Relaxed structures: amorphous Al54Mg23Si23 oxide

A learned potential made each cell by melting and quenching, and DFT then relaxed it at 0 K.

A cell of the glass, with its volume free (Al22Mg9O60Si9), relaxed in r2SCAN+rVV10:
100
Lattice="10.374 0 0 0 10.374 0 0 0 10.374" pbc="T T T"
Al 9.527 1.571 0.183
O 10.189 4.687 0.182
O 0.762 0.935 0.29
O 8.187 0.368 0.364
Si 4.073 0.63 0.353
Al 1.531 4.756 0.449
O 6.547 6.952 0.41
O 3.531 2.103 0.84
Si 0.663 7.546 0.894
Mg 7.661 8.727 0.923
O 7.879 4.704 1.091
O 1.697 6.326 1.348
Mg 3.507 7.969 1.407
O 5.434 4.073 1.527
O 1.549 8.748 1.456
Al 6.387 5.657 1.632
O 9.425 7.612 1.56
O 4.295 9.907 1.571
O 9.238 2.418 1.725
Al 9.462 4.137 1.748
Mg 0.855 0.034 2.044
O 1.558 3.851 1.988
Al 2.599 2.513 2.236
Mg 7.872 1.087 2.305
O 4.826 6.442 2.344
O 5.897 1.671 2.591
O 6.928 9.566 2.582
Si 5.35 3.173 2.887
O 9.955 5.451 2.856
Si 8.975 6.728 2.918
Al 5.383 10.343 2.907
O 2.232 1.007 3.039
O 7.415 6.268 3.042
O 9.583 10.363 3.098
O 3.797 3.111 3.428
Mg 1.486 5.493 3.366
Si 4.367 6.521 3.903
O 3.473 7.884 3.861
O 6.237 3.896 4.015
O 9.14 7.662 4.213
O 8.019 1.513 4.275
Mg 8.064 9.288 4.256
O 4.405 0.212 4.387
Si 9.567 0.947 4.433
O 0.223 2.142 4.449
O 3.296 5.37 4.401
Si 2.796 0.686 4.568
O 8.544 4.271 4.617
Al 7.082 5.421 4.828
O 1.024 6.938 4.938
O 5.593 6.517 4.963
Al 2.93 3.662 5.126
O 1.216 4.363 5.067
O 1.919 9.815 5.064
Al 7.359 2.892 5.242
Al 2.33 8.152 5.197
Al 10.021 3.566 5.289
O 6.635 9.411 5.429
O 2.85 1.963 5.529
O 9.544 10.28 5.67
Al 9.672 6.961 5.806
Al 5.471 0.21 5.95
O 5.958 1.929 6.021
O 7.951 6.371 6.14
Al 1.854 5.814 6.279
Mg 5.774 7.96 6.39
O 8.929 2.78 6.48
O 6.615 4.276 6.467
O 2.815 7.311 6.685
O 2.891 4.382 6.87
O 0.249 5.79 7.066
O 4.677 9.534 7.088
O 9.677 8.11 7.198
Al 10.303 9.75 7.167
Al 6.04 2.909 7.577
Al 7.154 5.551 7.645
O 1.527 9.737 7.826
Al 8.821 1.895 7.924
O 6.001 6.867 8.078
O 7.12 1.453 8.155
Mg 3.229 8.82 8.175
O 1.796 2.306 8.33
O 4.433 2.931 8.344
Si 2.883 3.474 8.268
O 9.807 0.563 8.382
Al 9.964 6.783 8.37
O 8.533 5.856 8.748
Al 1.512 0.697 9.016
O 6.712 4.098 8.954
O 9.036 2.803 9.393
Al 6.885 0.373 9.502
Si 5.752 7.629 9.514
O 6.647 9.025 9.506
O 3.117 0.046 9.606
O 2.692 4.466 9.567
O 0.428 7.472 9.697
Al 8.406 4.425 9.785
O 4.184 7.835 9.822
O 5.529 1.162 10.225
Mg 5.125 3.215 10.184

A cell of the glass, with its volume free (Al22Mg9O60Si9), relaxed in r2SCAN+rVV10:
100
Lattice="10.52 0 0 0 10.52 0 0 0 10.52" pbc="T T T"
Si 7.494 4.665 0.028
O 8.83 5.559 0.126
Al 2.779 6.53 0.057
O 6.562 9.831 0.133
O 3.912 8.211 0.269
O 1.103 5.879 0.396
Al 2.518 9.594 0.351
O 4.077 2.962 0.714
O 7.705 3.245 0.776
O 2.119 0.902 0.908
O 6.426 5.541 0.94
O 8.239 8.057 1.061
Al 0.329 1.517 1.2
Mg 10.109 8.72 1.167
O 4.516 0.461 1.38
Si 3.451 1.67 1.495
Mg 4.587 4.812 1.547
Al 5.924 10.066 1.736
O 0.881 3.096 1.751
O 3.327 6.279 1.789
Mg 8.136 6.42 2.114
O 2.463 9.005 2.089
Mg 0.503 5.403 2.226
O 0.159 10.479 2.182
O 9.209 1.899 2.339
Si 8.395 3.279 2.276
Al 3.849 7.879 2.277
O 9.12 4.673 2.585
O 5.529 8.565 2.626
O 10.229 7.282 2.708
O 6.845 0.178 3.062
O 3.134 2.183 3.052
Al 1.454 9.796 3.239
Al 1.633 3.158 3.297
O 7.076 3.18 3.381
O 4.669 4.793 3.561
O 1.826 4.851 3.606
O 8.239 8.558 3.778
Mg 9.718 0.808 3.936
O 3.504 7.47 4.025
Al 6.701 1.558 4.109
Si 9.743 8.036 4.072
Al 6.594 9.077 4.056
Al 3.249 5.748 4.15
O 7.265 5.951 4.187
Al 6.208 4.535 4.272
O 2.621 10.492 4.283
O 0.192 9.288 4.417
O 0.689 2.236 4.595
Al 3.455 1.401 4.843
O 5.175 1.704 4.888
O 8.147 1.253 5.101
Mg 3.638 9.025 5.098
O 5.468 9.693 5.208
O 9.524 6.957 5.305
Si 7.924 6.61 5.538
O 2.842 2.937 5.658
Si 1.177 2.98 6.009
O 5.872 4.185 5.972
O 3.405 5.582 6.029
O 7.074 7.9 5.994
O 0.714 4.454 6.189
Al 4.13 3.994 6.455
Al 5.327 0.332 6.576
O 3.543 0.557 6.575
Si 8.056 1.567 6.746
O 7.982 5.61 6.801
O 2.925 8.464 6.777
O 8.402 3.118 7.023
Mg 9.912 5.323 7.143
O 6.515 1.449 7.168
Al 7.041 4.172 7.344
Al 3.399 6.866 7.308
O 9.027 0.519 7.426
O 0.867 2.09 7.37
Al 6.269 8.073 7.542
Al 2.59 10.001 7.628
O 5.078 6.822 7.8
O 5.555 9.608 7.832
O 0.838 9.612 7.982
O 4.414 3.493 8.053
O 10.259 6.756 8.5
Al 10.029 0.05 8.707
O 2.395 6.932 8.781
Al 0.941 7.987 8.789
Si 0.661 2.755 8.878
O 10.236 4.073 8.861
O 6.839 4.595 9.066
O 7.063 7.774 9.143
O 3.114 10.217 9.28
O 2.046 3.154 9.489
Al 3.674 3.641 9.587
Mg 5.633 6.254 9.584
Mg 4.899 9.612 9.615
O 10.514 1.487 9.797
Al 10.345 5.563 9.803
O 9.104 9.558 9.789
O 4.006 5.291 10.098
Si 7.757 8.774 10.236
O 1.068 8.656 10.426

A cell of the glass, with its volume free (Al22Mg10O63Si10), relaxed in r2SCAN+rVV10:
105
Lattice="10.6348 0 0 0 10.6348 0 0 0 10.6348" pbc="T T T"
O 3.012 8.44 0.179
Si 7.584 7.261 0.378
O 0.127 9.033 0.441
Si 5.19 0.853 0.72
O 0.348 1.1 0.69
O 6.718 5.878 0.752
O 1.232 6.256 0.762
O 8.464 2.058 0.892
Al 4.674 8.493 0.922
Al 1.577 8.059 1.124
O 4.588 4.126 1.199
O 6.474 8.338 1.316
O 8.76 7.505 1.504
O 4.426 10.256 1.601
O 6.151 1.703 1.71
O 8.732 10.402 1.745
Al 5.389 5.532 1.792
O 1.819 9.962 1.791
O 4.373 7.004 1.88
O 0.328 3.712 2.009
Al 10.595 10.262 1.994
Al 0.976 2.1 2.126
Si 7.701 1.191 2.186
Al 1.036 5.319 2.284
Al 7.69 9.058 2.436
O 2.665 1.808 2.453
Al 3.055 0.101 2.892
Mg 3.742 3.43 2.926
O 1.969 7.526 2.851
O 2.548 5.015 3.083
Al 8.866 6.668 3.068
O 0.073 1.035 3.17
Mg 9.376 3.834 3.214
O 6.929 10.539 3.158
O 7.939 5.201 3.316
Al 3.533 6.44 3.344
O 8.14 2.227 3.421
O 10.443 5.998 3.367
O 10.489 9.086 3.402
O 5.211 5.318 3.554
O 7.9 7.946 3.8
Si 1.22 8.426 3.994
O 2.209 9.699 4.301
O 4.191 0.487 4.36
Al 5.891 0.033 4.575
Al 6.686 5.226 4.582
O 3.712 3.032 4.815
Mg 0.304 0.126 4.859
O 3.642 7.209 4.897
O 10.335 3.862 4.96
Al 7.756 2.299 5.154
O 5.802 9.061 5.214
Mg 0.392 5.714 5.43
O 0.815 7.7 5.372
Al 7.252 8.083 5.472
O 1.301 1.717 5.565
O 6.981 3.783 5.566
O 6.784 0.998 5.696
Al 3.189 1.548 5.71
Mg 3.862 9.131 5.656
Si 0.016 2.63 5.919
O 6.925 6.415 5.865
O 9.296 1.676 5.983
O 8.651 8.988 6.128
Al 3.474 4.026 6.207
O 2.286 5.413 6.228
Si 3.578 6.488 6.381
O 4.669 5.268 6.599
O 3.041 0.017 6.687
Al 10.2 8.279 6.654
O 0.455 9.918 6.698
O 9.799 6.472 6.791
Mg 8.04 0.047 6.899
O 3.283 2.642 7.213
O 3.837 7.833 7.232
Mg 6.458 4.679 7.291
O 0.295 3.277 7.42
Si 1.749 10.325 7.632
O 6.671 9.834 7.893
O 8.399 4.253 8.241
Al 9.54 6.525 8.509
O 10.04 8.222 8.522
Mg 1.97 2.598 8.57
Si 9.922 3.898 8.552
O 1.408 0.828 8.74
O 2.144 9.165 8.676
O 2.869 6.353 9.04
Al 3.412 7.976 9.008
O 5.652 4.057 9.145
O 0.095 5.25 9.075
Si 6.417 9.461 9.373
O 9.235 0.314 9.489
O 10.073 2.857 9.742
O 8.295 6.357 9.744
O 5.152 8.434 9.701
Al 9.525 9.248 9.824
O 2.528 3.841 9.921
Al 1.759 5.425 9.894
Mg 7.291 4.596 9.974
O 7.797 8.687 9.996
Al 4.307 3.523 10.194
O 6.211 0.079 10.37
Mg 1.853 10.369 10.391
Si 9.608 1.518 10.504
O 4.167 1.738 10.495

A cell of the glass, with its volume free (Al22Mg9O60Si9), relaxed in r2SCAN+rVV10:
100
Lattice="10.5283 0 0 0 10.5283 0 0 0 10.5283" pbc="T T T"
O 10.486 5.8 0.058
Al 1.392 4.831 0.243
Mg 0.33 7.676 0.303
O 1.128 0.163 0.493
Si 6.691 0.5 0.515
Al 8.544 3.037 0.539
O 2.835 5.625 0.614
O 7.294 6.92 0.592
O 5.021 0.301 0.789
O 5.577 4.715 0.845
Si 3.426 7.102 0.758
O 2.121 8.077 1.015
O 7.096 2.02 1.119
O 7.552 9.853 1.126
Mg 8.821 5.647 1.209
O 1.29 3.435 1.268
Al 5.878 3.219 1.659
Al 7.627 8.219 1.689
O 9.438 7.843 1.909
O 8.876 3.807 2.111
O 4.313 7.36 2.102
Al 1.243 0.048 2.238
O 4.383 2.327 2.179
Si 4.406 0.677 2.278
Mg 5.452 5.83 2.549
O 3.005 10.466 2.595
O 0.41 1.446 2.925
Al 1.222 3.049 2.927
Mg 2.793 8.279 2.978
O 7.388 5.815 3.082
O 0.845 9.121 3.178
O 5.587 0.29 3.264
O 6.194 3.636 3.328
Si 10.293 7.93 3.332
O 6.976 8.231 3.362
O 3.947 4.993 3.628
O 0.423 6.517 3.631
Al 7.992 4.148 3.673
Al 4.403 3.251 3.855
O 2.614 2.786 4
Al 6.102 9.503 4.187
O 0.271 3.664 4.31
Al 9.933 1.775 4.443
Al 7.816 6.8 4.479
O 9.338 0.144 4.645
O 2.85 7.254 4.645
O 9.173 8.135 4.583
O 8.444 2.735 4.764
O 8.883 5.391 4.933
Si 3.296 5.738 4.941
Al 0.159 5.559 5.142
O 4.809 2.316 5.246
O 4.865 8.859 5.192
Al 1.658 3.167 5.482
O 1.934 4.954 5.502
Si 8.786 9.519 5.552
O 0.666 1.659 5.749
O 7.141 9.665 5.672
O 4.438 5.458 6.037
Mg 3.083 8.681 5.973
O 6.946 6.951 6.131
O 3.072 0.377 6.179
Si 4.037 1.663 6.451
Al 8.363 3.105 6.499
O 1.277 9.139 6.529
Al 5.836 8.335 6.552
Al 1.365 0.344 6.661
O 0.285 6.46 6.748
O 7.217 4.341 6.834
O 2.778 2.797 6.998
O 9.239 9.124 7.017
O 8.364 1.512 7.334
O 9.902 3.484 7.376
Si 7.398 5.837 7.374
O 4.115 7.609 7.379
Al 0.103 8.094 7.385
O 5.053 1.383 7.623
Mg 6.807 0.397 7.671
Al 4.485 5.878 7.701
O 5.907 9.183 8.072
O 8.654 6.321 8.179
O 0.757 0.776 8.334
Al 9.796 1.917 8.286
Mg 10.219 5.2 8.352
O 6.115 5.985 8.465
Si 2.8 3.434 8.593
O 3.828 4.622 8.629
Al 4.407 8.621 8.817
O 1.351 4.034 9.117
O 0.565 8.487 9.089
O 3.22 9.876 9.086
Mg 4.474 0.919 9.405
Al 1.488 9.953 9.447
O 6.612 0.781 9.513
O 3.024 2.205 9.609
O 9.682 2.199 10.033
O 4.386 7.416 10.027
O 7.946 4.441 10.232
Al 6.595 5.584 10.195
Mg 1.126 2.049 10.413

A cell of the glass, with its volume free (Al22Mg10O61Si9), relaxed in r2SCAN+rVV10:
102
Lattice="10.4977 0 0 0 10.4977 0 0 0 10.4977" pbc="T T T"
Si 3.613 6.3 0.044
O 5.15 9.563 0.122
Al 2.926 3.097 0.272
Al 5.472 0.906 0.354
O 4.461 2.263 0.386
O 1.887 10.428 0.394
O 3.498 4.777 0.644
O 2.372 7.187 0.631
O 9.855 1.18 0.916
O 4.877 6.9 0.922
Al 8.069 7.472 1.251
O 0.325 6.045 1.432
Si 5.186 8.471 1.42
Al 1.029 0.976 1.5
Al 9.566 4.865 1.497
O 6.453 0.865 1.822
O 2.178 2.407 1.834
O 6.723 8.351 1.848
Mg 8.445 0.14 1.92
O 9.252 8.636 1.875
O 8.244 5.913 2.096
Al 1.706 6.71 2.303
O 9.84 3.415 2.402
Mg 4.436 5.252 2.44
O 4.249 9.045 2.53
Mg 6.09 2.519 2.855
O 0.781 0.501 3.129
O 4.327 3.383 3.135
O 2.832 5.846 3.228
Si 2.912 2.568 3.309
O 7.47 3.815 3.349
Al 9.71 8.06 3.459
Mg 5.051 10.459 3.54
Si 8.886 3.013 3.644
O 5.823 5.968 3.642
O 0.94 7.657 3.643
O 3.348 1.07 3.784
O 8.48 1.406 3.794
Al 7.661 5.639 3.797
O 1.997 3.268 4.448
O 8.628 7.063 4.442
O 9.707 9.513 4.474
Si 0.36 0.14 4.6
O 5.918 1.558 4.566
O 9.492 3.64 4.969
Mg 2.667 5.295 5.081
Al 7.413 0.964 5.248
Si 5.591 5.786 5.241
Al 1.6 7.972 5.295
O 4.413 9.682 5.292
Al 3.148 0.328 5.377
O 1.652 9.807 5.359
O 7.121 9.73 5.479
O 0.162 1.383 5.61
Al 0.584 3.295 5.626
O 7.109 5.172 5.577
Mg 4.922 2.792 5.68
O 4.482 4.742 5.752
O 2.941 7.148 5.945
O 1.006 5.017 6.013
Mg 8.756 8.729 5.969
O 5.811 7.157 6.077
Al 5.704 8.927 6.119
O 3.359 1.689 6.414
O 0.337 7.701 6.602
O 7.745 1.698 6.805
Al 7.466 6.166 7.013
Al 0.167 5.952 7.191
O 9.603 10.029 7.155
O 0.519 2.893 7.414
Al 10.09 1.246 7.474
O 8.027 7.786 7.512
O 5.504 2.604 7.625
O 9.02 5.442 7.681
Mg 3.643 7.68 7.705
O 5.269 8.959 7.815
Al 0.453 9.122 7.858
Al 3.909 1.942 8.041
Si 7.211 2.085 8.335
O 0.958 0.376 8.434
O 6.589 5.664 8.41
Al 1.434 3.816 8.579
Mg 5.1 4.46 8.581
O 2.173 8.8 8.579
O 1.035 5.532 8.695
O 8.972 1.831 8.837
O 3.189 3.421 8.768
O 3.601 0.538 8.972
O 3.919 6.236 8.983
Si 8.55 7.961 9.043
Al 6.137 9.596 9.13
Al 8.066 4.93 9.212
O 10.154 8.163 9.156
O 6.438 0.859 9.26
O 7.088 3.424 9.269
Si 2.217 10.303 9.33
O 7.68 9.086 9.753
O 1.123 2.95 10.117
O 8.34 6.685 10.104
Mg 0.714 6.815 10.13
Al 9.836 2.492 10.25
O 9.235 4.19 10.4

A cell of the glass, with its volume free (Al22Mg9O62Si10), relaxed in r2SCAN+rVV10:
103
Lattice="10.841 0 0 0 10.841 0 0 0 10.841" pbc="T T T"
Si 9.738 6.178 0.135
O 10.266 10.46 0.074
O 2.833 8.948 0.152
Al 4.158 2.56 0.444
O 10.745 2.747 0.475
O 3.312 0.866 0.592
O 8.331 1.525 0.707
Al 8.801 3.394 0.705
Mg 7.248 8.074 0.656
O 4.589 4.417 0.816
Si 4.281 8.431 0.767
Si 3.299 5.45 0.879
O 0.066 7.138 0.855
O 4.066 6.851 1.036
Si 9.186 0.199 1.071
O 9.363 5.013 1.162
Mg 6.5 1.753 1.539
O 8.167 9.836 1.588
O 7.277 3.589 1.685
O 6.746 6.494 1.722
Al 6.072 4.885 1.754
O 2.405 4.984 2.114
O 4.54 2.161 2.162
Al 0.072 2.402 2.237
O 4.384 9.005 2.287
O 10.035 0.766 2.395
Al 3.135 0.98 2.425
O 1.523 1.661 2.746
Al 10.807 7.459 2.651
O 2.19 10.188 2.671
O 1.988 7.641 2.82
O 8.919 7.459 2.905
Al 8.793 9.198 3.14
O 10.573 9.199 3.061
Si 3.01 8.878 3.191
Al 0.604 10.776 3.208
O 9.95 3.384 3.267
Al 7.511 6.4 3.343
O 6.627 1.592 3.496
O 6.104 4.893 3.544
Al 2.163 5.989 3.513
Mg 7.775 3.455 3.73
O 0.384 6.029 3.739
O 3.885 0.655 4.009
Si 5.104 1.719 4.28
Al 10.2 4.733 4.385
O 8.508 5.274 4.446
O 7.772 9.951 4.379
O 3.487 5.886 4.618
O 6.728 7.351 4.59
O 3.416 8.788 4.717
O 4.578 3.113 4.836
Al 4.868 4.797 4.831
O 0.348 0.084 4.905
Al 7.403 0.79 5.021
O 8.113 2.436 5.371
Al 6.95 8.778 5.521
O 5.71 0.844 5.587
Mg 4.223 10.35 5.632
Mg 4.235 7.374 5.841
O 0.187 4.293 5.9
Mg 7.537 6.079 6.034
O 5.616 5.548 6.246
Si 0.866 0.317 6.36
O 5.501 9.058 6.438
O 8.2 0.327 6.648
O 1.088 1.887 6.628
O 8.281 8.314 6.587
O 2.236 10.307 6.698
Al 8.25 2.06 7.052
Si 0.346 3.237 7.074
Al 9.003 9.764 7.249
O 10.622 10.589 7.442
O 3.319 7.948 7.533
O 8.408 5.618 7.643
O 9.665 2.992 7.746
O 3.561 5.18 7.91
Si 2.533 9.248 7.945
Al 5.266 5.583 8.005
O 6.97 2.183 8.157
O 6.098 7.078 8.436
O 1.11 3.573 8.521
Mg 8.094 7.384 8.547
Mg 5.137 8.715 8.468
Al 9.161 4.551 8.704
O 3.627 10.139 8.814
O 1.229 8.927 8.931
O 9.146 9.251 8.884
O 5.783 4.374 9.116
Al 2.577 4.505 9.077
Al 10.697 10.115 9.263
Si 6.599 3.068 9.418
O 1.272 0.674 9.586
O 10.352 5.465 9.627
O 8.14 3.647 9.897
Al 1.133 2.385 10.054
O 2.77 3.116 10.262
Al 2.708 10.614 10.254
O 2.391 5.717 10.374
Mg 1.521 7.526 10.408
O 5.763 2.21 10.547
O 8.522 7.101 10.457
O 5.542 8.787 10.69
